Relaxed structures: Ba2WMoO8

In Ba2WMoO8, a fraction x of the Ba atoms was replaced by Sr. Every composition used one cell of 12 atoms with 2 of these sites, and the atoms and the lattice relaxed.

Ba2WMoO8 (I-4), relaxed in vdW-DF-cx+U (VASP):
{"group": "I-4", "cell": {"a": 5.599, "c": 12.627}, "sites": [["Ba", "2a", 0, 0, 0], ["Ba", "2c", 0, 0.5, 0.25], ["Mo", "2d", 0, 0.5, 0.75], ["O", "8g", 0.1264, 0.7307, 0.8287], ["O", "8g", 0.127, 0.2347, 0.4205], ["W", "2b", 0, 0, 0.5]]}

Ba2WMoO8 (I-4), relaxed in r2SCANh (our DFT code):
{"group": "I-4", "cell": {"a": 5.623, "c": 12.69}, "sites": [["Ba", "2a", 0, 0, 0], ["Ba", "2c", 0, 0.5, 0.25], ["Mo", "2d", 0, 0.5, 0.75], ["O", "8g", 0.1227, 0.7295, 0.8277], ["O", "8g", 0.1227, 0.2319, 0.4219], ["W", "2b", 0, 0, 0.5]]}

BaSrWMoO8 (I-4), relaxed in HSE06 (our DFT code):
{"group": "I-4", "cell": {"a": 5.539, "c": 12.42}, "sites": [["Ba", "2c", 0, 0.5, 0.25], ["Mo", "2d", 0, 0.5, 0.75], ["O", "8g", 0.1191, 0.734, 0.83], ["O", "8g", 0.1366, 0.2318, 0.4223], ["Sr", "2a", 0, 0, 0], ["W", "2b", 0, 0, 0.5]]}

BaSrWMoO8 (I-4), relaxed in PBEsol (our DFT code):
{"group": "I-4", "cell": {"a": 5.495, "c": 12.247}, "sites": [["Ba", "2c", 0, 0.5, 0.25], ["Mo", "2d", 0, 0.5, 0.75], ["O", "8g", 0.1248, 0.7354, 0.8321], ["O", "8g", 0.1429, 0.2324, 0.4206], ["Sr", "2a", 0, 0, 0], ["W", "2b", 0, 0, 0.5]]}

BaSrWMoO8 (I-4), relaxed in r2SCAN (our DFT code):
{"group": "I-4", "cell": {"a": 5.529, "c": 12.352}, "sites": [["Ba", "2c", 0, 0.5, 0.25], ["Mo", "2d", 0, 0.5, 0.75], ["O", "8g", 0.1219, 0.7348, 0.8313], ["O", "8g", 0.1407, 0.2312, 0.4215], ["Sr", "2a", 0, 0, 0], ["W", "2b", 0, 0, 0.5]]}

BaSrWMoO8 (I-4), relaxed in vdW-DF-cx+U (VASP):
{"group": "I-4", "cell": {"a": 5.508, "c": 12.289}, "sites": [["Ba", "2c", 0, 0.5, 0.25], ["Mo", "2d", 0, 0.5, 0.75], ["O", "8g", 0.1255, 0.7349, 0.8319], ["O", "8g", 0.1436, 0.2338, 0.4204], ["Sr", "2a", 0, 0, 0], ["W", "2b", 0, 0, 0.5]]}

BaSrWMoO8 (I-4), relaxed in r2SCANh (our DFT code):
{"group": "I-4", "cell": {"a": 5.522, "c": 12.326}, "sites": [["Ba", "2c", 0, 0.5, 0.25], ["Mo", "2d", 0, 0.5, 0.75], ["O", "8g", 0.1216, 0.7341, 0.8311], ["O", "8g", 0.1404, 0.2308, 0.4216], ["Sr", "2a", 0, 0, 0], ["W", "2b", 0, 0, 0.5]]}

Sr2WMoO8 (I-4), relaxed in HSE06 (our DFT code):
{"group": "I-4", "cell": {"a": 5.435, "c": 12.025}, "sites": [["Mo", "2d", 0, 0.5, 0.75], ["O", "8g", 0.1357, 0.237, 0.4187], ["O", "8g", 0.1357, 0.7337, 0.8308], ["Sr", "2a", 0, 0, 0], ["Sr", "2c", 0, 0.5, 0.25], ["W", "2b", 0, 0, 0.5]]}

Sr2WMoO8 (I-4), relaxed in vdW-DF-cx+U (VASP):
{"group": "I-4", "cell": {"a": 5.409, "c": 11.925}, "sites": [["Mo", "2d", 0, 0.5, 0.75], ["O", "8g", 0.1419, 0.7344, 0.8325], ["O", "8g", 0.1421, 0.2391, 0.4168], ["Sr", "2a", 0, 0, 0], ["Sr", "2c", 0, 0.5, 0.25], ["W", "2b", 0, 0, 0.5]]}
